Relaxed crystal structures

Na3Mg2SbO6 (C2/m), relaxed in r2SCAN:
{"group": "C2/m", "cell": {"a": 5.326, "b": 9.219, "c": 5.652, "beta": 108.36}, "sites": [["Na", "2a", 0, 0, 0], ["Na", "4g", 0, 0.328, 0], ["Mg", "4h", 0, 0.1663, 0.5], ["Sb", "2d", 0, 0.5, 0.5], ["O", "4i", 0.2512, 0, 0.7028], ["O", "8j", 0.2265, 0.3413, 0.7038]]}

Na3Ni2SbO6 (C2/m), relaxed in r2SCAN:
{"group": "C2/m", "cell": {"a": 5.302, "b": 9.18, "c": 5.594, "beta": 108.31}, "sites": [["Na", "2a", 0, 0, 0], ["Na", "4g", 0, 0.3245, 0], ["Ni", "4h", 0, 0.1662, 0.5], ["Sb", "2d", 0, 0.5, 0.5], ["O", "4i", 0.2498, 0, 0.7051], ["O", "8j", 0.2276, 0.3405, 0.7045]]}

Na3Mn2SbO6 (C2/m), relaxed in r2SCAN:
{"group": "C2/m", "cell": {"a": 5.498, "b": 9.492, "c": 5.678, "beta": 109.15}, "sites": [["Na", "2a", 0, 0, 0], ["Na", "4g", 0, 0.328, 0], ["Mn", "4h", 0, 0.1663, 0.5], ["Sb", "2d", 0, 0.5, 0.5], ["O", "4i", 0.2637, 0, 0.7057], ["O", "8j", 0.2226, 0.3465, 0.7096]]}

Mn2AlSbO6 (R3), relaxed in r2SCAN:
{"group": "R3", "cell": {"a": 5.126, "c": 14.424}, "sites": [["Mn", "3a", 0, 0, 0.36], ["Mn", "3a", 0, 0, 0.6333], ["Al", "3a", 0, 0, 0.1531], ["Sb", "3a", 0, 0, 0.8406], ["O", "9b", 0.3079, 0.0223, 0.2399], ["O", "9b", 0.6729, 0.9641, 0.7553]]}

CrSbO3 (R-3), relaxed in r2SCAN:
{"group": "R-3", "cell": {"a": 4.983, "c": 21.489}, "sites": [["Cr", "6c", 0, 0, 0.3333], ["Sb", "6c", 0, 0, 0.0963], ["O", "18f", 0.3451, -0.0002, 0.0516]]}

Cr2SbAsO6 (R3), relaxed in r2SCAN:
{"group": "R3", "cell": {"a": 4.914, "c": 20.585}, "sites": [["Cr", "3a", 0, 0, 0.3332], ["Cr", "3a", 0, 0, 0.6666], ["Sb", "3a", 0, 0, 0.1022], ["As", "3a", 0, 0, 0.907], ["O", "9b", 0.3488, -0.0003, 0.0543], ["O", "9b", 0.6745, 0.0002, 0.9464]]}

Cr2SbAsO6 (R3), relaxed in HSE06:
{"group": "R3", "cell": {"a": 4.923, "c": 22.161}, "sites": [["Cr", "3a", 0, 0, 0.3332], ["Cr", "3a", 0, 0, 0.6666], ["Sb", "3a", 0, 0, 0.0937], ["As", "3a", 0, 0, 0.9144], ["O", "9b", 0.3486, -0.0001, 0.0502], ["O", "9b", 0.6758, 0.0001, 0.9508]]}

Cr2SbO3(BO3) (R3), relaxed in r2SCAN:
{"group": "R3", "cell": {"a": 4.81, "c": 18.57}, "sites": [["Cr", "3a", 0, 0, 0.3333], ["Cr", "3a", 0, 0, 0.6664], ["Sb", "3a", 0, 0, 0.118], ["B", "3a", 0, 0, 0.9422], ["O", "9b", 0.353, 0.0002, 0.0619], ["O", "9b", 0.7115, 0.0003, 0.9427]]}

CrMoSb2O6 (R3), relaxed in r2SCAN:
{"group": "R3", "cell": {"a": 5.04, "c": 21.654}, "sites": [["Cr", "3a", 0, 0, 0.3333], ["Mo", "3a", 0, 0, 0.6667], ["Sb", "3a", 0, 0, 0.0996], ["Sb", "3a", 0, 0, 0.9005], ["O", "9b", 0.3303, -0.0143, 0.0539], ["O", "9b", 0.6556, -0.0137, 0.9461]]}

V2SbAsO6 (R3), relaxed in r2SCAN:
{"group": "R3", "cell": {"a": 4.952, "c": 20.624}, "sites": [["V", "3a", 0, 0, 0.3332], ["V", "3a", 0, 0, 0.6666], ["Sb", "3a", 0, 0, 0.1031], ["As", "3a", 0, 0, 0.9063], ["O", "9b", 0.3452, -0.0002, 0.0551], ["O", "9b", 0.6775, 0.0001, 0.9458]]}

MnTcSb2O6 (R3), relaxed in r2SCAN:
{"group": "R3", "cell": {"a": 5.143, "c": 21.396}, "sites": [["Mn", "3a", 0, 0, 0.3333], ["Tc", "3a", 0, 0, 0.6667], ["Sb", "3a", 0, 0, 0.0991], ["Sb", "3a", 0, 0, 0.9009], ["O", "9b", 0.3414, 0.0145, 0.0541], ["O", "9b", 0.6732, 0.015, 0.946]]}

CoTcSb2O6 (R3), relaxed in r2SCAN:
{"group": "R3", "cell": {"a": 5.1, "c": 21.384}, "sites": [["Co", "3a", 0, 0, 0.3333], ["Tc", "3a", 0, 0, 0.6667], ["Sb", "3a", 0, 0, 0.098], ["Sb", "3a", 0, 0, 0.9021], ["O", "9b", 0.342, 0.0072, 0.0534], ["O", "9b", 0.6653, 0.0076, 0.9467]]}

NiTcSb2O6 (R3), relaxed in r2SCAN:
{"group": "R3", "cell": {"a": 5.076, "c": 21.428}, "sites": [["Ni", "3a", 0, 0, 0.3333], ["Tc", "3a", 0, 0, 0.6667], ["Sb", "3a", 0, 0, 0.0976], ["Sb", "3a", 0, 0, 0.9024], ["O", "9b", 0.3428, 0.0047, 0.0532], ["O", "9b", 0.662, 0.0051, 0.9468]]}

Cr2SbAsO6 (P-3), relaxed in r2SCAN:
{"group": "P-3", "cell": {"a": 4.916, "c": 13.876}, "sites": [["Cr", "2c", 0, 0, 0.2387], ["Cr", "2d", "1/3", "2/3", 0.7613], ["Sb", "2d", "1/3", "2/3", 0.3894], ["As", "2d", "1/3", "2/3", 0.1005], ["O", "6g", 0.6837, 0.6667, 0.3206], ["O", "6g", 0.0087, 0.6668, 0.1606]]}

Cr2SbAsO6 (Pmc21), relaxed in r2SCAN:
{"group": "Pmc2_1", "cell": {"a": 7.544, "b": 5.07, "c": 5.741}, "sites": [["Cr", "4c", 0.2418, 0.2393, 0], ["As", "2a", 0, 0.7266, -0.0034], ["Sb", "2b", 0.5, 0.7655, 0.0251], ["O", "2a", 0, 0.087, 0.0435], ["O", "2b", 0.5, 0.367, 0.9725], ["O", "4c", 0.1839, 0.5982, 0.1819], ["O", "4c", 0.3004, 0.9158, 0.8081]]}
